Relaxed structures from a DFT study of gaseous W(NtBu)(NMe2); name: (tert-butylimido)(dimethylamido)tungsten

They can include metastable forms and fragments. An ion may have rearranged or come apart. Learned potentials proposed many of the starting structures.

The neutral form of W(NtBu)(NMe2) (6 C, 15 H, 2 N and 1 W atoms, quartet), relaxed in ωB97X-D3(BJ):
24
pbc="F F F"
W -1.371 -0.447 -0.345
C 0.461 2.857 0.95
C 0.541 1.377 1.353
C 0.397 1.235 2.875
C 1.874 0.773 0.888
N -0.551 0.672 0.723
H 1.269 3.437 1.426
H 0.551 2.961 -0.142
H -0.506 3.283 1.257
H -0.57 1.643 3.206
H 0.439 0.173 3.165
H 1.205 1.773 3.397
H 1.97 0.859 -0.207
H 2.729 1.29 1.353
H 1.924 -0.294 1.157
C 0.069 -2.368 -2.423
N -1.077 -1.809 -1.749
C -2.353 -2.357 -2.183
H 0.024 -2.192 -3.515
H 0.992 -1.907 -2.041
H 0.141 -3.461 -2.264
H -2.542 -2.175 -3.258
H -3.187 -1.879 -1.626
H -2.426 -3.445 -1.994

The cation of W(NtBu)(NMe2) (6 C, 15 H, 2 N and 1 W atoms, charge +1, singlet), relaxed in ωB97X-D3(BJ):
24
pbc="F F F"
W -1.985 -0.23 0.183
C 1.7 -0.854 1.126
C 0.846 0.394 1.379
C 0.727 0.691 2.879
C 1.372 1.613 0.612
N -0.501 0.114 0.899
H 2.719 -0.681 1.503
H 1.281 -1.728 1.645
H 1.768 -1.081 0.052
H 0.085 1.566 3.058
H 0.315 -0.174 3.42
H 1.726 0.908 3.286
H 2.38 1.864 0.974
H 1.437 1.409 -0.467
H 0.72 2.485 0.767
C -2.841 -0.825 -2.228
N -1.553 -0.534 -1.581
C -0.374 -0.554 -2.43
H -3.675 -0.784 -1.487
H -3.072 -0.078 -3.001
H -2.849 -1.841 -2.652
H 0.508 -0.317 -1.826
H -0.254 -1.553 -2.877
H -0.48 0.191 -3.234

The anion of W(NtBu)(NMe2) (6 C, 15 H, 2 N and 1 W atoms, charge -1, triplet), relaxed in ωB97X-D3(BJ):
24
pbc="F F F"
W 0.953 -0.664 0.527
C -1.414 -0.104 -2.577
C -1.749 -0.385 -1.101
C -2.37 0.872 -0.467
C -2.75 -1.551 -1.015
N -0.554 -0.745 -0.399
H -2.315 0.165 -3.159
H -0.949 -0.996 -3.027
H -0.685 0.72 -2.64
H -2.588 0.682 0.596
H -1.65 1.705 -0.516
H -3.303 1.172 -0.979
H -2.301 -2.459 -1.448
H -3.69 -1.324 -1.551
H -2.982 -1.763 0.041
C 3.446 -0.636 2.077
N 2.461 0.267 1.521
C 2.758 1.643 1.798
H 3.183 -1.685 1.842
H 4.465 -0.456 1.669
H 3.513 -0.558 3.186
H 1.984 2.29 1.356
H 3.741 1.955 1.378
H 2.794 1.854 2.891
